Relaxed surfaces of SiMgO3 (C2/m)

Miller indices refer to the conventional cell with roughly a = 12.4 Å, b = 2.9 Å, c = 5.7 Å, beta = 101.0°. A slab's termination, or an adsorbate's site, needn't be the most stable one. Unless it was free, the lattice is the bulk crystal's, which may come from another functional.

A (100) slab (6 Mg, 18 O and 6 Si atoms), relaxed in PBEsol:
30
Lattice="2.9006 0 0 0 5.6041 0 0 0 32.3421" pbc="T T F"
O 0 2.881 7.113
Si 1.45 3.053 7.938
O 1.45 4.553 8.566
Mg 0 0.249 8.941
O 1.45 1.753 8.976
O 0 0.462 11.008
Mg 1.45 1.974 11.059
O 0 3.314 11.226
Si 0 4.734 11.952
O 1.45 4.832 12.841
O 1.45 1.906 13.328
Si 0 2.005 14.222
O 0 3.44 14.924
Mg 1.45 4.781 15.066
O 0 0.67 15.163
O 1.45 4.963 17.18
Mg 0 0.852 17.276
O 1.45 2.194 17.418
Si 1.45 3.628 18.12
O 0 3.727 19.014
O 0 0.801 19.501
Si 1.45 0.899 20.39
O 1.45 2.32 21.116
Mg 0 3.659 21.283
O 1.45 5.172 21.334
O 0 3.88 23.366
Mg 1.45 5.384 23.401
O 0 1.08 23.776
Si 0 2.58 24.405
O 1.45 2.752 25.229
